Relaxed structures from a DFT study of a vacancy of N in Si3N4 (P63/m)

They can include metastable forms and reference structures, such as a clean host or a free molecule. Learned potentials proposed many of the starting structures, and made any amorphous part.

A periodic cell (N95Si72, charge -3), relaxed in HSE06:
167
Lattice="0 -13.173 0 11.4082 -6.5865 0 -3.8027 6.5865 11.6245" pbc="T T T"
N 8.624 -15.366 0.743
Si 5.391 -14.681 0.724
Si 10.035 -14.336 0.739
N 5.201 -12.964 0.716
N 1.375 -11.22 0.729
Si -0.206 -10.504 0.732
Si 7.46 -10.54 0.653
N 4.818 -8.756 0.719
N 7.621 -8.788 0.716
Si 1.588 -8.098 0.725
Si 9.199 -8.099 0.714
Si 6.242 -7.757 0.706
N 1.4 -6.375 0.731
N 8.996 -6.367 0.728
N 5.169 -4.61 0.72
Si 3.577 -3.915 0.725
N 1.026 -2.179 0.733
N 3.802 -2.197 0.726
Si 2.42 -1.159 0.727
N 8.994 -11.264 0.795
N 0.013 -8.802 0.761
N 10.39 -17.595 2.185
Si 7.812 -15.854 2.185
N 6.231 -15.137 2.179
N 2.396 -13.384 2.184
N 10.031 -13.408 2.211
Si 5.204 -12.006 2.158
Si 2.219 -11.66 2.178
Si 9.823 -11.681 2.183
N 3.803 -10.978 2.174
N 6.594 -10.99 2.157
Si 4.018 -9.262 2.168
N 2.432 -8.551 2.181
N 10.047 -8.54 2.174
N 6.202 -6.805 2.161
Si 1.381 -5.431 2.187
Si 8.977 -5.434 2.181
Si 6.006 -5.08 2.167
N 0.008 -4.396 2.211
N 2.788 -4.413 2.187
N 7.597 -4.396 2.179
Si 0.212 -2.685 2.176
N 8.625 -15.361 3.64
Si 5.396 -14.688 3.634
Si 10.032 -14.343 3.648
N 5.208 -12.962 3.619
N 1.374 -11.215 3.63
Si -0.21 -10.509 3.638
Si 7.41 -10.519 3.603
N 4.822 -8.768 3.623
N 7.619 -8.8 3.612
Si 1.594 -8.104 3.636
Si 9.203 -8.114 3.626
Si 6.239 -7.759 3.612
N 1.421 -6.381 3.643
N 9.016 -6.387 3.632
N 5.181 -4.634 3.61
N 1.02 -2.175 3.634
N 3.809 -2.199 3.63
Si 2.426 -1.164 3.636
N 8.992 -11.223 3.657
N 0.008 -8.797 3.654
Si 3.602 -3.924 3.652
Si 5.181 -12.014 5.073
Si 2.207 -11.661 5.087
N 3.794 -10.979 5.07
N 6.591 -11.005 5.069
Si 4.012 -9.264 5.078
N 2.426 -8.558 5.087
N -1.402 -6.804 5.098
N 6.227 -6.822 5.051
Si 1.403 -5.42 5.102
Si 8.974 -5.437 5.089
Si -1.583 -5.077 5.097
Si 6.011 -5.096 5.083
N 0.004 -4.393 5.098
N 2.788 -4.395 5.099
N 7.607 -4.397 5.062
Si 0.217 -2.678 5.09
Si 7.811 -2.686 5.095
N -1.366 -1.962 5.084
N 6.24 -1.949 5.085
N 2.393 -0.211 5.087
N -1.019 2.163 5.086
N 8.628 -15.357 6.539
N 5.192 -12.949 6.527
N 1.365 -11.196 6.532
N 8.981 -11.222 6.546
Si -0.229 -10.504 6.548
Si 7.401 -10.506 6.524
N -0.003 -8.788 6.548
N 4.821 -8.779 6.52
N 7.62 -8.803 6.502
Si 1.587 -8.097 6.543
Si 9.194 -8.101 6.539
Si 6.235 -7.751 6.523
N 1.402 -6.38 6.545
N 8.999 -6.377 6.542
N 5.182 -4.678 6.472
N 1.014 -2.166 6.54
N 3.815 -2.196 6.535
Si 5.393 -1.508 6.546
Si 2.435 -1.168 6.547
Si -1.386 -7.749 6.55
Si 3.648 -3.948 6.602
N 6.211 -6.833 7.943
Si 5.178 -12.002 7.987
N 3.791 -10.963 7.983
N 6.587 -10.987 7.981
Si 4.018 -9.245 7.99
N 2.424 -8.551 7.991
N -1.415 -6.796 7.998
Si 1.429 -5.396 8.004
Si -1.585 -5.069 8.001
N -0.004 -4.389 7.998
N 2.802 -4.408 8.018
N 7.539 -4.359 7.994
Si 0.213 -2.675 7.996
Si 7.793 -2.676 7.999
N -1.379 -1.963 7.992
N 6.271 -1.857 7.985
N 2.364 -0.188 7.979
Si -2.514 1.181 7.998
Si 2.202 1.528 7.988
N -1.05 2.169 7.991
Si 5.838 -5.043 8.194
Si 7.39 -10.479 9.442
N -0.005 -8.788 9.448
N 4.82 -8.754 9.444
N 7.603 -8.775 9.444
Si 1.584 -8.093 9.445
Si -1.387 -7.746 9.449
Si 6.221 -7.678 9.444
N 1.386 -6.382 9.442
N -2.437 -4.623 9.449
Si 4.047 -3.899 9.442
N 0.992 -2.141 9.442
N 3.799 -2.1 9.44
Si -2.225 -1.503 9.444
Si 5.386 -1.494 9.443
Si 2.416 -1.147 9.439
N -2.424 0.22 9.448
N 5.214 0.25 9.441
N 1.358 1.977 9.439
Si -0.242 2.668 9.447
N -2.78 4.413 9.446
Si 5.851 -5.035 10.699
Si 5.176 -12.003 10.896
N 3.791 -10.963 10.897
N 6.586 -10.987 10.903
Si 4.018 -9.245 10.897
N 2.425 -8.549 10.898
N -1.414 -6.794 10.902
N 6.21 -6.832 10.945
Si 1.431 -5.398 10.878
Si -1.583 -5.068 10.896
N -0.001 -4.389 10.893
N 2.816 -4.422 10.859
N 7.55 -4.357 10.907
Si 0.212 -2.674 10.888
Si 7.798 -2.674 10.896
N -1.38 -1.964 10.898
N 6.276 -1.855 10.9
N 2.365 -0.19 10.899
Si -2.506 1.182 10.9
Si 2.201 1.527 10.892
N -1.046 2.171 10.903
